Relaxed structures from a DFT study of 2,2,6,6-tetramethyl-3,5-heptanedione (enol) adsorbed on Si0.5Ge0.5(100)-(2×1), with one H on each dimer atom

They can include metastable forms and reference structures, such as a clean host or a free molecule. Learned potentials proposed many of the starting structures, and made any amorphous part.

A slab (C11Ge56H68O2Si56), relaxed in r2SCAN+rVV10 with the first 64 atoms held:
193
Lattice="15.6507 0 0 0 15.6507 0 0 0 35" pbc="T T F"
H 3.106 1.932 5.044
H 12.511 1.949 5.015
H 0.802 1.977 5.049
H 4.72 1.985 5.044
H 7.021 1.953 5.046
H 8.6 1.961 5.017
H 10.97 1.971 5.021
H 14.876 1.952 5.017
H 0.786 5.855 5
H 3.148 5.877 5.029
H 4.722 5.863 5.037
H 7.016 5.871 5.036
H 8.607 5.855 5.006
H 10.966 5.875 5.018
H 12.543 5.861 5.042
H 14.841 5.87 5.036
H 0.775 9.786 5.017
H 3.144 9.796 5.021
H 4.685 9.774 5.015
H 7.051 9.777 5.017
H 8.627 9.803 5.049
H 10.931 9.757 5.044
H 12.545 9.81 5.044
H 14.847 9.778 5.046
H 0.782 13.68 5.006
H 3.14 13.701 5.018
H 4.718 13.687 5.042
H 7.015 13.696 5.036
H 8.612 13.68 5
H 10.973 13.703 5.029
H 12.547 13.688 5.037
H 14.841 13.697 5.036
Si 1.956 1.956 5.959
Si 5.869 1.956 5.959
Ge 9.782 1.956 5.959
Ge 13.694 1.956 5.959
Ge 1.956 5.869 5.959
Si 5.869 5.869 5.959
Ge 9.782 5.869 5.959
Si 13.694 5.869 5.959
Ge 1.956 9.782 5.959
Ge 5.869 9.782 5.959
Si 9.782 9.782 5.959
Si 13.694 9.782 5.959
Ge 1.956 13.694 5.959
Si 5.869 13.694 5.959
Ge 9.782 13.694 5.959
Si 13.694 13.694 5.959
Ge 1.956 0 7.343
Si 5.869 0 7.343
Si 9.782 0 7.343
Si 13.694 0 7.343
Si 1.956 3.913 7.343
Ge 5.869 3.913 7.343
Ge 9.782 3.913 7.343
Ge 13.694 3.913 7.343
Si 1.956 7.825 7.343
Si 5.869 7.825 7.343
Ge 9.782 7.825 7.343
Si 13.694 7.825 7.343
Ge 1.956 11.738 7.343
Ge 5.869 11.738 7.343
Si 9.782 11.738 7.343
Ge 13.694 11.738 7.343
Ge 7.825 0.001 8.72
Ge 0.024 3.917 8.743
Si 11.741 3.938 8.716
Si 3.892 3.962 8.702
Si 3.915 7.764 8.671
Si 11.767 7.795 8.691
Ge 15.648 7.829 8.723
Ge 7.851 11.745 8.743
Si 3.915 11.765 8.714
Si 11.718 11.79 8.707
Si 3.94 15.62 8.688
Si 11.741 15.591 8.679
Ge 7.82 3.955 8.786
Ge 7.794 7.793 8.759
Ge 15.644 11.782 8.79
Ge 15.618 15.616 8.762
Ge 11.761 1.933 9.989
Ge 3.937 1.955 9.987
Ge 3.938 9.756 9.976
Ge 11.767 9.783 9.992
Si 7.8 1.96 10.058
Si 15.625 1.95 10.059
Si 3.942 5.872 10.133
Si 7.806 9.777 10.056
Si 15.622 9.788 10.067
Si 11.77 13.699 10.145
Si 7.79 5.882 10.227
Ge 11.755 5.874 10.171
Ge 15.639 5.876 10.219
Ge 3.932 13.701 10.17
Ge 7.813 13.704 10.222
Si 15.612 13.708 10.237
Ge 1.947 1.927 11.362
Si 5.874 1.935 11.359
Ge 9.77 1.955 11.362
Si 13.698 1.961 11.366
Ge 9.777 9.747 11.365
Ge 1.954 9.769 11.353
Si 5.874 9.79 11.35
Si 13.697 9.767 11.38
Ge 2.014 5.868 11.609
Si 5.844 5.896 11.58
Ge 9.752 5.907 11.634
Si 13.689 5.868 11.638
Ge 1.933 13.731 11.636
Si 5.861 13.695 11.643
Ge 9.836 13.701 11.616
Si 13.671 13.722 11.604
Si 5.871 0.109 12.848
Si 13.703 0.125 12.848
Si 13.678 3.804 12.837
Si 5.886 7.949 12.816
Si 13.693 7.924 12.849
Si 5.854 11.623 12.832
Si 1.938 0.124 12.916
Ge 9.775 0.113 12.947
Ge 1.976 3.794 12.925
Ge 5.841 3.815 12.854
Ge 9.798 3.817 12.926
Ge 1.962 7.926 12.94
Si 9.766 7.943 12.921
Ge 1.996 11.629 12.913
Ge 9.789 11.62 12.92
Ge 13.666 11.645 12.897
Ge 3.924 0.72 14.125
Si 7.769 0.703 14.117
Si 15.628 0.705 14.082
Si 3.929 3.164 14.136
Si 11.789 3.23 14.104
Ge 15.597 3.158 14.125
Si 7.797 8.522 14.074
Ge 11.753 8.524 14.134
Si 15.602 8.505 14.106
Ge 3.986 8.587 14.142
Ge 0.009 10.949 14.148
Si 3.976 11.03 14.107
Ge 7.764 10.975 14.128
Si 11.722 10.983 14.148
Ge 11.791 0.792 14.152
Ge 7.8 3.152 14.162
H 7.726 0.167 15.51
H 15.6 0.183 15.48
H 3.967 3.688 15.533
H 11.83 3.772 15.494
H 7.725 7.971 15.457
H 15.561 7.982 15.504
H 4.01 11.576 15.496
H 3.962 0.158 15.554
H 11.812 0.291 15.602
H 7.755 3.686 15.604
H 15.56 3.685 15.569
H 11.797 7.944 15.554
H 4.045 8.041 15.578
H 0.043 11.446 15.603
H 7.707 11.52 15.562
H 12.91 13.774 15.561
O 11.591 11.628 15.669
H 14.497 13.248 16.148
H 13.477 11.013 16.29
C 13.522 13.636 16.454
H 10.082 11.197 16.597
C 12.534 11.354 16.744
H 13.68 14.619 16.904
H 9.857 7.434 17.242
O 9.699 10.58 17.245
H 10.883 13.596 17.151
C 12.842 12.697 17.45
H 8.465 8.447 17.646
C 12.023 10.269 17.642
C 10.738 9.953 17.862
C 11.554 13.333 17.971
C 9.323 7.922 18.063
H 12.782 9.703 18.16
H 14.688 11.886 18.278
H 11.788 14.25 18.518
C 13.797 12.425 18.614
H 11.027 12.658 18.65
H 8.96 7.148 18.742
H 11.984 7.587 18.689
C 10.244 8.889 18.819
H 14.125 13.37 19.051
C 11.392 8.104 19.447
H 13.314 11.837 19.396
H 8.612 10.158 19.509
C 9.441 9.588 19.929
H 12.055 8.75 20.025
H 10.984 7.352 20.126
H 10.078 10.27 20.496
H 9.036 8.844 20.619
